Relaxed point defects in Cu2InAlSe3S (P1)

Each is one defect in a periodic cell, named by the atoms that it adds and removes. Nearby atoms may have rearranged, and its site needn't be the most stable one. Unless it was free, the lattice is the bulk crystal's, which may come from another functional.

Cu in place of one Se atom (Al6Cu13In6S6Se17, charge -2, atomic moments summing to 0.6 μB), loosely relaxed in r2SCAN:
48
Lattice="-2.8523 8.4152 -5.608 2.8134 -8.4603 -5.61 -11.2391 -0.0007 -0.0001" pbc="T T T"
Cu -0.144 -0.028 -11.178
S -10.023 1.348 -9.966
Se -7.036 -1.606 -9.931
Se -1.528 -1.522 -9.858
Cu 0.092 -2.873 -8.702
Cu -5.634 -3.02 -8.504
In -8.589 -0.076 -8.5
In -3.366 0.218 -8.529
Cu -11.253 2.584 -8.487
Cu -5.288 2.325 -8.248
Se -1.389 -4.056 -7.21
Se -9.939 4.095 -7.112
Se -7.053 -4.301 -6.989
Se -9.983 -1.622 -6.952
Se -7.021 1.323 -6.941
Se -1.379 1.332 -6.929
Se -4.4 4.049 -6.87
Se -4.398 -1.751 -6.843
Al -0.3 -5.575 -5.717
Al -11.287 5.468 -5.705
Al -5.683 -5.78 -5.618
Cu -8.415 -2.886 -5.56
Cu -2.638 -2.718 -5.607
Al -5.762 -0.266 -5.587
Al -0.106 -0.119 -5.632
Cu -8.495 2.84 -5.633
Cu -2.77 2.763 -5.556
Al -5.775 5.591 -5.561
S -2.248 -6.348 -4.832
Cu -3.802 -4.768 -4.546
S -7.174 4.222 -4.351
S -1.452 4.225 -4.385
Se 1.328 -4.46 -4.321
S -7.046 -1.579 -4.289
Se -9.82 1.195 -4.338
Se -4.275 1.196 -4.323
S -1.47 -1.36 -4.247
In -5.195 -3.156 -3.198
Cu -8.476 -0.369 -3.057
Cu -2.883 -0.18 -2.874
In -11.383 2.703 -2.867
In -5.793 2.747 -2.857
In -0.098 -2.898 -2.824
Se -7.376 1.161 -1.578
Se -9.836 -1.414 -1.336
Se -4.268 -1.403 -1.317
Se -1.712 1.296 -1.319
Cu -5.766 0.089 -0.095

Cu in place of one Al atom (Al5Cu13In6S6Se18, charge -2), loosely relaxed in r2SCAN:
48
Lattice="-2.8523 8.4152 -5.608 2.8134 -8.4603 -5.61 -11.2391 -0.0007 -0.0001" pbc="T T T"
Cu -5.666 -0.023 -11.195
Se -7.073 -1.637 -9.973
S -9.977 1.361 -9.96
S -4.345 1.386 -9.977
Se -1.447 -1.624 -9.934
Cu -5.638 -3.001 -8.559
Cu 0.055 -2.998 -8.559
Cu -11.313 2.599 -8.569
Cu -5.632 2.616 -8.556
In -8.621 -0.164 -8.448
In -2.874 0.001 -8.44
Se -7.011 -4.251 -6.976
Se -1.404 -4.235 -7.015
Se -10.048 -1.621 -6.981
Se -4.402 -1.59 -7.016
Se -7.044 1.366 -7.015
Se -1.379 1.378 -6.983
Se -10.035 4.009 -7.018
Se -4.432 4.02 -6.974
Al -0.11 -5.745 -5.661
Al -5.758 -0.139 -5.661
Cu -2.794 2.784 -5.668
Al -11.403 5.466 -5.666
Cu 2.807 -8.456 -5.61
Al -5.753 -5.784 -5.64
Cu -8.447 -2.786 -5.645
Cu -2.832 -2.823 -5.578
Cu -0.169 -0.179 -5.59
Cu -8.468 2.792 -5.556
Al -5.762 5.496 -5.631
Se 1.382 -4.39 -4.352
S -7.135 -1.413 -4.355
Se -9.831 1.193 -4.379
Se -4.237 1.206 -4.354
S -1.52 4.183 -4.364
Se -4.236 -4.436 -4.343
S -1.581 -1.429 -4.338
S -7.147 4.219 -4.345
Cu -8.445 -0.144 -2.977
In -5.719 -2.867 -2.884
In -0.186 -2.835 -2.936
Cu -2.822 -0.195 -2.942
In -11.275 2.701 -2.937
In -5.735 2.739 -2.887
Se -9.828 -1.433 -1.406
Se -4.213 -1.408 -1.355
Se -7.206 1.219 -1.38
Se -1.584 1.245 -1.402

Cu in place of one Al atom (Al5Cu13In6S6Se18, charge -1, atomic moments summing to 0.9 μB), relaxed in r2SCAN:
48
Lattice="-2.8523 8.4152 -5.608 2.8134 -8.4603 -5.61 -11.2391 -0.0007 -0.0001" pbc="T T T"
Cu -5.668 -0.03 -11.202
Se -7.07 -1.629 -9.96
S -4.35 1.374 -9.974
Se -1.438 -1.618 -9.941
S -9.979 1.363 -9.944
Cu -5.639 -3.006 -8.562
Cu 0.051 -2.992 -8.553
Cu -11.308 2.624 -8.557
Cu -5.639 2.607 -8.554
In -8.617 -0.153 -8.437
In -2.886 -0.017 -8.448
Se -7.01 -4.249 -6.981
Se -1.406 -4.244 -7.014
Se -10.057 -1.634 -6.964
Se -4.399 -1.601 -7.015
Se -7.042 1.367 -7.004
Se -1.394 1.397 -6.977
Se -10.03 4.004 -6.999
Se -4.438 4.028 -6.989
Al -0.116 -5.758 -5.661
Al -5.752 -0.148 -5.662
Cu -2.816 2.793 -5.659
Al -11.4 5.481 -5.664
Cu -8.43 -8.443 -5.61
Al -5.753 -5.79 -5.645
Cu -8.447 -2.793 -5.642
Cu -2.831 -2.842 -5.576
Cu -0.181 -0.156 -5.59
Cu -8.465 2.776 -5.551
Al -5.758 5.502 -5.633
Se 1.383 -4.398 -4.354
S -7.13 -1.421 -4.35
S -1.579 -1.438 -4.358
Se -9.833 1.196 -4.37
Se -4.232 1.208 -4.361
S -7.149 4.221 -4.353
S -1.527 4.196 -4.364
Se -4.228 -4.446 -4.346
Cu -2.817 -0.201 -2.952
Cu -8.441 -0.148 -2.978
In -5.714 -2.883 -2.891
In -0.163 -2.838 -2.928
In -11.285 2.72 -2.937
In -5.736 2.746 -2.893
Se -9.823 -1.415 -1.406
Se -4.208 -1.405 -1.378
Se -7.2 1.22 -1.389
Se -1.581 1.244 -1.411

Cu in place of one In atom (Al6Cu13In5S6Se18, charge -2), relaxed in r2SCAN:
48
Lattice="-2.8523 8.4152 -5.608 2.8134 -8.4603 -5.61 -11.2391 -0.0007 -0.0001" pbc="T T T"
Cu -5.718 -0.077 -11.15
Se -1.439 -1.632 -9.957
S -4.365 1.372 -9.966
S -9.899 1.304 -9.876
Se -7.163 -1.534 -9.847
Cu -5.68 -2.966 -8.608
Cu -11.229 2.59 -8.579
Cu 0.061 -2.944 -8.515
In -2.943 -0.086 -8.49
Cu -8.606 -0.019 -8.545
Cu -5.703 2.556 -8.522
Se -9.927 -1.494 -7.082
Se -7.145 1.278 -7.091
Se -7.013 -4.258 -6.979
Se -1.385 -4.24 -7.008
Se -4.42 -1.606 -6.996
Se -1.415 1.37 -6.99
Se -10.052 4.025 -6.983
Se -4.439 4.007 -7.009
Al -0.077 -0.197 -5.709
Al -5.833 -0.092 -5.717
Cu -8.395 2.77 -5.659
Cu -8.385 -8.399 -5.57
Al -5.797 -5.828 -5.59
Al -0.125 -5.766 -5.644
Cu -8.48 -2.78 -5.647
Cu -2.82 -2.818 -5.603
Cu -2.837 2.803 -5.598
Al -11.325 5.546 -5.581
Al -5.775 5.478 -5.641
Se -4.227 -4.429 -4.354
S -7.14 -1.422 -4.358
S -1.504 -1.413 -4.356
Se -9.865 1.214 -4.357
Se -4.265 1.197 -4.359
S -7.168 4.214 -4.351
S -1.529 4.221 -4.355
Se 1.402 -4.43 -4.348
Cu -8.443 -0.176 -2.957
Cu -2.822 -0.178 -2.962
In -5.731 -2.887 -2.888
In -0.087 -2.881 -2.882
In -5.752 2.749 -2.881
In -11.35 2.76 -2.883
Se -9.822 -1.413 -1.372
Se -4.204 -1.412 -1.377
Se -7.208 1.223 -1.383
Se -1.591 1.225 -1.386

Cu in place of one In atom (Al6Cu13In5S6Se18, charge -1, atomic moments summing to 0.9 μB), loosely relaxed in r2SCAN:
48
Lattice="-2.8523 8.4152 -5.608 2.8134 -8.4603 -5.61 -11.2391 -0.0007 -0.0001" pbc="T T T"
Cu -5.714 -0.082 -11.147
Se -1.438 -1.625 -9.959
S -4.373 1.38 -9.954
S -9.897 1.302 -9.866
Se -7.164 -1.55 -9.844
Cu -5.694 -2.973 -8.609
Cu -11.234 2.594 -8.574
Cu 0.046 -2.943 -8.506
In -2.94 -0.087 -8.489
Cu -8.581 -0.035 -8.543
Cu -5.717 2.568 -8.518
Se -9.904 -1.503 -7.103
Se -7.15 1.281 -7.083
Se -7.01 -4.268 -6.977
Se -1.387 -4.225 -7.003
Se -4.418 -1.606 -7.005
Se -1.418 1.379 -6.999
Se -10.045 4.03 -6.985
Se -4.442 4.007 -7.008
Al -0.123 -5.768 -5.654
Al -0.065 -0.164 -5.716
Al -5.822 -0.103 -5.71
Cu -8.403 2.773 -5.653
Cu -8.384 -8.394 -5.565
Al -5.781 -5.826 -5.588
Cu -8.499 -2.805 -5.65
Cu -2.827 -2.814 -5.598
Cu -2.839 2.807 -5.597
Al -11.35 5.534 -5.598
Al -5.775 5.48 -5.638
Se 1.404 -4.426 -4.352
S -7.15 -1.426 -4.368
S -1.487 -1.408 -4.378
Se -4.259 1.196 -4.362
Se -4.226 -4.418 -4.35
Se -9.852 1.218 -4.349
S -7.169 4.209 -4.346
S -1.536 4.219 -4.346
Cu -8.436 -0.182 -2.953
Cu -2.819 -0.188 -2.968
In -5.735 -2.877 -2.893
In -0.091 -2.872 -2.878
In -5.74 2.746 -2.882
In -11.355 2.753 -2.881
Se -9.827 -1.409 -1.375
Se -4.212 -1.409 -1.372
Se -7.202 1.221 -1.38
Se -1.591 1.217 -1.388

Al in place of one S atom (Al7Cu12In6S5Se18, charge +1), relaxed in r2SCAN:
48
Lattice="-2.8523 8.4152 -5.608 2.8134 -8.4603 -5.61 -11.2391 -0.0007 -0.0001" pbc="T T T"
Al -10.401 1.498 -10.155
S -4.35 1.359 -9.957
Se -1.441 -1.712 -9.864
Se -7.131 -1.465 -9.931
Cu -5.55 -2.809 -8.731
Cu -5.686 2.589 -8.58
Cu 0.071 -3.034 -8.486
In -2.985 -0.114 -8.488
In -8.885 0.014 -8.453
Cu -11.513 2.73 -8.238
Se -6.987 -4.029 -7.232
Se -1.373 -4.256 -6.954
Se -4.372 -1.635 -6.954
Se -7.041 1.318 -7.027
Se -9.995 4.033 -6.953
Se -4.415 3.978 -7.033
Se -1.46 1.257 -6.888
Se -9.996 -1.718 -6.842
Al -5.813 -5.586 -5.879
Al -5.751 -0.137 -5.654
Al -5.752 5.451 -5.667
Cu -2.824 -8.426 -5.622
Al -0.125 -5.79 -5.624
Cu -8.293 -2.858 -5.575
Al -0.091 -0.234 -5.565
Cu -8.375 2.762 -5.621
Cu -2.857 2.798 -5.597
Al -11.333 5.528 -5.577
Cu -2.786 -2.841 -5.544
Se -9.703 -4.503 -4.368
Se -4.246 -4.458 -4.392
Se -9.83 1.206 -4.357
S -7.137 4.215 -4.365
S -1.537 4.22 -4.376
S -1.486 -1.474 -4.27
S -7.096 -1.409 -4.311
Se -4.199 1.201 -4.325
Cu -8.377 -0.115 -2.965
In -5.661 -2.888 -2.902
In -0.023 -2.927 -2.851
Cu -2.817 -0.206 -2.938
In -11.289 2.808 -2.943
In -5.713 2.766 -2.89
Se -9.747 -1.39 -1.393
Se -4.189 -1.411 -1.351
Se -7.194 1.279 -1.405
Se -1.551 1.276 -1.414
Cu -0.294 -0.316 -0.241

Al in place of one S atom (Al7Cu12In6S5Se18, charge +3), relaxed in r2SCAN:
48
Lattice="-2.8523 8.4152 -5.608 2.8134 -8.4603 -5.61 -11.2391 -0.0007 -0.0001" pbc="T T T"
Cu -5.696 -0.033 -11.202
S -4.377 1.367 -9.958
Se -1.482 -1.736 -9.862
Se -7.113 -1.562 -9.918
Cu -5.618 -2.907 -8.59
In -8.742 0.064 -8.594
Cu -5.652 2.62 -8.556
Cu 0.019 -3.067 -8.498
In -3.01 -0.114 -8.507
Cu -11.512 2.797 -8.371
Se -7.045 -4.127 -7.052
Se -7.07 1.401 -7.053
Se -1.403 -4.24 -6.968
Se -10.041 -1.587 -7.042
Se -4.397 -1.627 -6.951
Se -1.465 1.334 -6.998
Se -10.013 4.042 -7.001
Se -4.412 4.006 -7.017
Al -5.59 -5.566 -5.822
Cu -3.126 7.998 -5.827
Cu -8.448 -2.714 -5.662
Al -5.783 -0.109 -5.685
Al -5.797 5.461 -5.685
Al -0.166 -5.759 -5.613
Cu -2.781 -2.791 -5.568
Al -0.1 -0.141 -5.64
Cu -8.401 2.813 -5.63
Cu -2.849 2.789 -5.616
Al -11.372 5.491 -5.617
Al -7.859 -6.802 -4.758
Se -9.778 -4.366 -4.422
S -7.143 -1.374 -4.364
Se -9.821 1.233 -4.389
Se -4.204 1.214 -4.358
S -1.554 4.207 -4.374
Se -4.187 -4.378 -4.334
S -1.477 -1.402 -4.332
S -7.178 4.231 -4.348
Cu -2.838 -0.208 -2.984
Cu -8.389 -0.086 -2.998
In -11.295 2.794 -2.985
In -5.71 -2.807 -2.904
In -5.71 2.773 -2.923
In -0.096 -2.845 -2.834
Se -9.728 -1.376 -1.414
Se -4.189 -1.37 -1.371
Se -7.186 1.245 -1.404
Se -1.476 1.297 -1.311

Al in place of one S atom (Al7Cu12In6S5Se18, charge -1), loosely relaxed in r2SCAN:
48
Lattice="-2.8523 8.4152 -5.608 2.8134 -8.4603 -5.61 -11.2391 -0.0007 -0.0001" pbc="T T T"
Cu -5.73 -0.003 -11.164
S -4.326 1.373 -9.974
Se -1.513 -1.73 -9.887
Se -7.304 -1.303 -9.843
Cu -5.657 -2.717 -8.758
Cu -5.636 2.646 -8.594
Cu 0.084 -2.969 -8.481
In -2.953 -0.079 -8.477
In -9.088 0.39 -8.403
Cu -11.093 2.321 -8.163
Se -6.95 -4.061 -7.231
Se -4.402 4.087 -7.074
Se -4.426 -1.581 -6.983
Se -7.05 1.427 -7.028
Se -1.303 -4.26 -6.945
Se -9.99 -1.618 -6.86
Se -10.05 4.132 -6.919
Se -1.505 1.314 -6.832
Al -5.714 -5.643 -5.833
Al -0.022 -5.89 -5.693
Al -5.836 -0.102 -5.688
Al -5.8 5.461 -5.702
Cu -8.361 -2.917 -5.607
Cu -2.769 -2.799 -5.624
Al -0.164 -0.216 -5.554
Cu -8.441 2.825 -5.605
Cu -2.899 2.925 -5.6
Al -11.401 5.662 -5.569
Al -7.659 -6.858 -4.839
Se -9.421 -4.9 -4.42
Se -4.182 -4.372 -4.41
Se -9.859 1.223 -4.356
Se -4.288 1.242 -4.43
S -7.198 4.28 -4.358
S -1.531 4.269 -4.366
S -1.521 -1.463 -4.279
S -7.166 -1.41 -4.344
Cu -3.016 -0.272 -3.066
In 0.182 -2.961 -3.017
In -5.709 -2.887 -2.937
Cu -8.42 -0.115 -2.932
In -11.325 2.804 -2.91
In -5.682 2.847 -2.941
Se -1.693 1.165 -1.644
Se -7.107 1.308 -1.477
Se -4.277 -1.4 -1.358
Se -9.864 -1.282 -1.346
Cu -0.371 -0.227 -0.185

Al in place of one S atom (Al7Cu12In6S5Se18, charge -3), relaxed in r2SCAN:
48
Lattice="-2.8523 8.4152 -5.608 2.8134 -8.4603 -5.61 -11.2391 -0.0007 -0.0001" pbc="T T T"
Cu -5.69 0.043 -11.138
Se -1.482 -1.708 -9.924
Se -7.353 -1.323 -9.918
S -4.305 1.41 -9.909
Cu -5.723 -2.693 -8.788
Cu 0.052 -2.965 -8.456
In -2.884 -0.058 -8.486
Cu -5.653 2.615 -8.501
In -9.085 0.279 -8.397
Cu -10.85 2.244 -8.101
Se -6.869 -4.12 -7.215
Se -1.363 -4.241 -6.951
Se -4.429 -1.554 -7.036
Se -7.069 1.355 -6.97
Se -4.448 4.05 -6.951
Se -1.426 1.353 -6.854
Se -9.98 -1.689 -6.757
Se -9.975 4.126 -6.833
Al -5.64 -5.699 -5.739
Cu -2.771 -2.735 -5.65
Al -5.78 -0.109 -5.656
Al -11.485 5.646 -5.66
Cu -8.258 -2.988 -5.565
Cu -2.838 2.919 -5.557
Al -5.812 5.454 -5.644
Al -0.171 -0.208 -5.516
Cu -8.422 2.767 -5.536
Al 0.032 -5.563 -5.388
Al -7.521 -7.028 -4.839
Se -8.98 -5.074 -4.409
Se -4.112 -4.341 -4.372
Se -4.26 1.258 -4.407
S -7.101 -1.419 -4.322
S -1.639 -1.319 -4.275
Se -9.877 1.213 -4.282
S -7.227 4.281 -4.323
S -1.505 4.269 -4.305
In -0.183 -3.383 -3.499
In -5.684 -2.914 -2.889
Cu -8.481 -0.237 -2.885
Cu -2.983 -0.123 -2.918
In -5.688 2.845 -2.929
In -11.365 2.764 -2.787
Se -10.002 -1.69 -1.673
Se -7.104 1.251 -1.496
Se -1.776 1.291 -1.439
Se -4.265 -1.397 -1.318
Cu -0.168 -0.31 -0.287

Al in place of one S atom (Al7Cu12In6S5Se18, charge +2, atomic moments summing to 0.7 μB), relaxed in r2SCAN:
48
Lattice="-2.8523 8.4152 -5.608 2.8134 -8.4603 -5.61 -11.2391 -0.0007 -0.0001" pbc="T T T"
Cu -5.685 -0.032 -11.206
Al -10.468 1.506 -10.173
S -4.356 1.354 -9.953
Se -1.446 -1.726 -9.864
Se -7.114 -1.529 -9.918
Cu -5.57 -2.856 -8.658
Cu -5.677 2.588 -8.569
Cu 0.05 -3.055 -8.488
In -2.986 -0.125 -8.498
In -8.788 0.009 -8.494
Cu -11.505 2.749 -8.283
Se -7.009 -4.071 -7.155
Se -1.382 -4.255 -6.953
Se -7.041 1.342 -7.02
Se -9.994 4.023 -6.962
Se -4.41 3.974 -7.025
Se -10.012 -1.673 -6.919
Se -4.368 -1.64 -6.947
Se -1.454 1.276 -6.932
Al -5.71 -5.585 -5.851
Al -5.753 -0.141 -5.655
Al -5.759 5.447 -5.674
Al -0.135 -5.788 -5.619
Cu -8.363 -2.811 -5.6
Al -0.092 -0.206 -5.584
Cu -8.376 2.777 -5.61
Cu -2.848 2.783 -5.602
Al -11.352 5.502 -5.594
Cu -2.776 -2.829 -5.547
Se -9.732 -4.455 -4.381
Se -4.215 -4.436 -4.367
Se -9.82 1.207 -4.364
S -1.541 4.205 -4.371
S -1.481 -1.452 -4.283
S -7.112 -1.408 -4.327
Se -4.191 1.197 -4.331
S -7.138 4.214 -4.349
Cu -8.378 -0.118 -2.972
In -11.289 2.789 -2.958
In -5.678 -2.864 -2.895
Cu -2.81 -0.2 -2.933
In -5.7 2.758 -2.894
In -0.049 -2.9 -2.835
Se -9.741 -1.384 -1.389
Se -4.187 -1.406 -1.351
Se -7.187 1.252 -1.397
Se -1.536 1.274 -1.39
Cu -0.286 -0.325 -0.222

Al in place of one S atom (Al7Cu12In6S5Se18, charge -2, atomic moments summing to 0.5 μB), relaxed in r2SCAN:
48
Lattice="-2.8523 8.4152 -5.608 2.8134 -8.4603 -5.61 -11.2391 -0.0007 -0.0001" pbc="T T T"
Cu -5.694 0.03 -11.114
Se -1.457 -1.663 -9.905
Se -7.36 -1.339 -9.917
S -4.304 1.412 -9.906
Cu -5.705 -2.68 -8.791
Cu 0.053 -2.956 -8.453
In -2.903 -0.046 -8.457
Cu -5.657 2.616 -8.508
In -9.057 0.263 -8.355
Cu -10.879 2.213 -8.124
Se -6.879 -4.105 -7.24
Se -4.427 -1.562 -7.024
Se -7.065 1.362 -6.963
Se -1.356 -4.234 -6.941
Se -4.462 4.041 -6.942
Se -9.967 4.087 -6.852
Se -9.981 -1.689 -6.751
Se -1.431 1.349 -6.839
Al -5.655 -5.718 -5.866
Al -11.465 5.609 -5.663
Cu -8.252 -2.981 -5.571
Cu -2.799 -2.762 -5.626
Al -5.776 -0.115 -5.647
Cu -2.849 2.911 -5.552
Al -5.789 5.48 -5.642
Al -0.176 -0.213 -5.505
Cu -8.4 2.785 -5.518
Al 0.016 -5.541 -5.357
Al -7.544 -7 -4.857
Se -9.002 -5.046 -4.396
Se -4.174 -4.414 -4.396
Se -4.243 1.247 -4.389
S -7.095 -1.433 -4.321
S -1.659 -1.321 -4.271
Se -9.865 1.206 -4.289
S -7.19 4.3 -4.31
S -1.523 4.271 -4.312
In -0.24 -3.365 -3.465
In -5.672 -2.918 -2.888
Cu -8.465 -0.235 -2.899
Cu -2.945 -0.106 -2.879
In -5.665 2.844 -2.932
In -11.351 2.784 -2.842
Se -9.971 -1.669 -1.655
Se -7.079 1.232 -1.513
Se -1.727 1.328 -1.411
Se -4.26 -1.39 -1.31
Cu -0.254 -0.322 -0.385

Al in place of one Se atom (Al7Cu12In6S6Se17, charge +1), relaxed in r2SCAN:
48
Lattice="-2.8523 8.4152 -5.608 2.8134 -8.4603 -5.61 -11.2391 -0.0007 -0.0001" pbc="T T T"
Se -7.03 -1.679 -9.953
Se -1.457 -1.631 -9.959
S -10.012 1.272 -9.989
S -4.4 1.311 -9.945
Cu 0.297 -2.761 -8.869
Cu -11.18 2.622 -8.569
Cu -5.671 -3.086 -8.533
In -8.597 -0.18 -8.534
In -2.912 -0.142 -8.421
Cu -5.443 2.459 -8.375
Se -9.838 4.125 -7.26
Se -7.108 1.391 -7.051
Se -10.032 -1.691 -6.968
Se -4.481 -1.603 -6.962
Se -1.386 1.406 -7.033
Se -4.427 4.066 -6.986
Se -6.961 -4.367 -6.948
Se -1.86 -4.273 -6.553
Al -11.242 5.457 -5.81
Al -5.669 -6.045 -5.72
Al -0.105 -0.106 -5.688
Cu -8.505 2.902 -5.683
Cu -2.901 -8.424 -5.596
Al -0.168 -5.748 -5.586
Cu -8.394 -2.908 -5.629
Al -5.833 -0.095 -5.647
Cu -2.829 2.786 -5.628
Al -5.824 5.505 -5.629
Cu -3.239 -2.359 -5.049
Al -3.656 -4.764 -4.751
S -1.431 4.195 -4.48
S -7.088 -1.5 -4.413
Se -9.818 1.236 -4.423
Se -4.256 1.25 -4.364
Se 1.402 -4.453 -4.34
S -1.429 -1.28 -4.255
S -7.171 4.195 -4.349
In -5.207 -2.841 -3.234
Cu -8.517 -0.33 -3.139
In -0.053 -2.879 -2.897
Cu -2.908 -0.169 -2.935
In -11.322 2.737 -2.906
In -5.806 2.715 -2.864
Se -7.235 0.989 -1.585
Se -9.814 -1.418 -1.401
Se -1.67 1.309 -1.412
Se -4.215 -1.364 -1.307
Cu -0.081 0.013 -0.066

Al in place of one Se atom (Al7Cu12In6S6Se17, charge +3), relaxed in r2SCAN:
48
Lattice="-2.8523 8.4152 -5.608 2.8134 -8.4603 -5.61 -11.2391 -0.0007 -0.0001" pbc="T T T"
S -4.417 1.331 -10.007
Se -7.059 -1.657 -9.941
Se -1.455 -1.608 -9.937
S -10.037 1.348 -9.886
Cu -5.669 -3.042 -8.544
Cu -0.065 -2.978 -8.526
In -8.567 -0.135 -8.489
Cu -11.322 2.618 -8.523
In -2.941 -0.108 -8.436
Cu -5.447 2.51 -8.437
Se -10.041 4.03 -7.059
Se -7.049 -4.242 -6.963
Se -4.449 -1.654 -6.959
Se -10.051 -1.612 -6.964
Se -7.052 1.407 -7.027
Se -1.458 1.416 -6.972
Se -4.435 4.077 -7
Se -1.495 -4.287 -6.937
Al -5.932 -5.949 -5.763
Cu -2.635 -2.601 -5.725
Al -0.117 -0.078 -5.652
Al -11.391 5.49 -5.661
Cu 2.784 -8.431 -5.602
Al -0.092 -5.772 -5.616
Cu -8.438 -2.803 -5.571
Al -5.76 -0.101 -5.633
Cu -2.87 2.831 -5.588
Cu -8.498 2.853 -5.643
Al -5.815 5.519 -5.625
Cu -8.503 8.352 -5.631
Al -3.669 -4.538 -4.598
Se -9.829 1.259 -4.357
S -7.202 4.23 -4.364
Se 1.388 -4.405 -4.336
S -7.124 -1.403 -4.349
S -1.502 -1.322 -4.296
Se -4.241 1.239 -4.34
S -1.594 4.247 -4.349
In -5.639 -2.931 -2.97
Cu -8.487 -0.23 -2.993
In -5.822 2.738 -2.953
In -0.066 -2.834 -2.891
Cu -2.851 -0.126 -2.914
In -11.395 2.769 -2.914
Se -9.83 -1.374 -1.357
Se -4.209 -1.406 -1.414
Se -7.217 1.17 -1.391
Se -1.595 1.245 -1.384

Al in place of one Se atom (Al7Cu12In6S6Se17, charge -1), loosely relaxed in r2SCAN:
48
Lattice="-2.8523 8.4152 -5.608 2.8134 -8.4603 -5.61 -11.2391 -0.0007 -0.0001" pbc="T T T"
Se -1.455 -1.67 -9.951
S -10.081 1.323 -9.969
Se -7.09 -1.623 -9.929
S -4.295 1.293 -9.931
Cu -0.002 -3.016 -8.57
Cu -5.669 -3.01 -8.527
In -8.605 -0.057 -8.518
Cu -11.266 2.634 -8.535
Cu -5.367 2.646 -8.518
In -2.91 -0.187 -8.432
Se -7.008 1.47 -7.118
Se -7.045 -4.28 -6.975
Se -1.386 -4.282 -7.022
Se -10.067 -1.583 -7.005
Se -1.447 1.396 -6.988
Se -10.036 4.082 -7.045
Se -4.405 -1.685 -6.892
Se -4.395 4.066 -6.887
Al -5.822 -0.104 -5.675
Cu -8.461 2.855 -5.663
Al -11.378 5.475 -5.679
Cu -2.867 -8.39 -5.586
Al -5.724 -5.786 -5.56
Al -0.111 -5.794 -5.626
Cu -8.457 -2.818 -5.649
Cu -2.603 -2.752 -5.585
Al -0.112 -0.072 -5.643
Al -5.865 5.534 -5.648
Cu -2.844 2.776 -5.535
Al -3.878 -4.487 -4.414
S -7.236 -1.329 -4.437
Se -9.84 1.277 -4.379
S -1.534 4.223 -4.365
Se 1.38 -4.407 -4.348
S -1.475 -1.295 -4.289
Se -4.288 1.204 -4.342
S -7.191 4.216 -4.332
In -5.621 -2.949 -3.197
Cu -8.504 -0.192 -2.982
In -0.137 -2.887 -2.888
Cu -2.922 -0.204 -2.887
In -5.821 2.714 -2.857
In -11.36 2.774 -2.89
Se -9.847 -1.42 -1.395
Se -7.282 1.146 -1.437
Se -1.611 1.23 -1.416
Se -4.311 -1.4 -1.338
Cu -0.06 -0.024 -0.026

Al in place of one Se atom (Al7Cu12In6S6Se17, charge -3), loosely relaxed in r2SCAN:
48
Lattice="-2.8523 8.4152 -5.608 2.8134 -8.4603 -5.61 -11.2391 -0.0007 -0.0001" pbc="T T T"
S -10.072 1.287 -9.992
Se -1.324 -1.717 -9.854
Se -7.067 -1.626 -9.949
In -2.94 0.369 -9.075
Cu 0.188 -3.082 -8.562
Cu -5.579 -2.975 -8.487
In -8.577 -0.067 -8.51
Cu -11.268 2.593 -8.523
Cu -6.157 3.018 -8.162
Se -4.216 -1.389 -7.269
Se -7.076 -4.304 -7.09
Se -1.201 -4.313 -7.073
Se -9.947 -1.65 -6.96
Se -1.395 1.313 -6.981
Se -9.992 4.019 -7.007
Se -4.413 4.061 -6.907
Se -7.096 1.254 -6.836
Cu -2.74 -2.663 -5.819
Al -5.798 -5.843 -5.7
Al -5.625 -0.306 -5.675
Al -0.1 -0.142 -5.677
Al -11.336 5.447 -5.689
Cu -2.941 -8.265 -5.597
Cu -2.812 2.707 -5.604
Cu -2.918 8.317 -5.647
Cu -8.359 -2.865 -5.544
Cu -8.487 2.821 -5.528
Al -5.712 5.568 -5.534
Al -0.301 -5.949 -5.398
Al -3.863 -4.484 -4.916
S -2.442 -6.292 -4.475
S -1.488 -1.385 -4.365
S -1.468 4.149 -4.427
Se 1.369 -4.452 -4.343
S -6.793 -1.722 -4.344
Se -9.784 1.094 -4.334
Se -4.245 1.173 -4.331
S -7.122 4.212 -4.319
Cu -8.286 -0.513 -3.16
In -0.122 -2.903 -2.911
Cu -2.819 -0.215 -2.902
In -11.368 2.639 -2.93
In -5.095 -3.345 -2.837
In -5.723 2.739 -2.816
Se -7.352 1.113 -1.617
Se -9.777 -1.46 -1.445
Se -1.62 1.225 -1.357
Se -4.217 -1.345 -1.219

Al in place of one Se atom (Al7Cu12In6S6Se17, charge +2, atomic moments summing to 0.8 μB), relaxed in r2SCAN:
48
Lattice="-2.8523 8.4152 -5.608 2.8134 -8.4603 -5.61 -11.2391 -0.0007 -0.0001" pbc="T T T"
Se -7.022 -1.681 -9.956
Se -1.46 -1.624 -9.953
S -10.018 1.274 -9.974
S -4.409 1.31 -9.962
Cu 0.297 -2.749 -8.861
Cu -11.198 2.614 -8.564
Cu -5.675 -3.086 -8.529
In -8.582 -0.182 -8.531
In -2.915 -0.141 -8.409
Cu -5.441 2.469 -8.393
Se -9.852 4.111 -7.257
Se -7.106 1.407 -7.06
Se -10.027 -1.682 -6.96
Se -4.494 -1.61 -6.956
Se -1.393 1.411 -7.021
Se -4.421 4.056 -6.985
Se -6.987 -4.341 -6.942
Se -1.843 -4.279 -6.586
Al -11.241 5.461 -5.805
Al -5.742 -6.029 -5.736
Al -5.817 -0.066 -5.658
Al -0.106 -0.103 -5.68
Cu -8.501 2.901 -5.686
Al -0.16 -5.755 -5.604
Cu -8.394 -2.885 -5.58
Cu -2.82 2.801 -5.619
Al -5.816 5.493 -5.625
Cu -3.234 -2.366 -5.076
Al -3.611 -4.8 -4.8
S -12.673 4.213 -4.474
S -7.074 -1.462 -4.395
Se -9.814 1.244 -4.413
Se -4.24 1.25 -4.364
Se 1.397 -4.455 -4.339
S -1.432 -1.301 -4.262
S -7.181 4.196 -4.347
In -5.239 -2.892 -3.224
Cu -8.5 -0.321 -3.099
In -0.057 -2.882 -2.893
Cu -2.904 -0.182 -2.945
In -11.345 2.737 -2.915
In -5.795 2.722 -2.896
Se -7.226 1.017 -1.541
Se -9.816 -1.411 -1.392
Se -1.667 1.292 -1.419
Se -4.207 -1.394 -1.332
Cu -0.083 0.014 -0.066
Cu -5.686 -0.006 -0.006
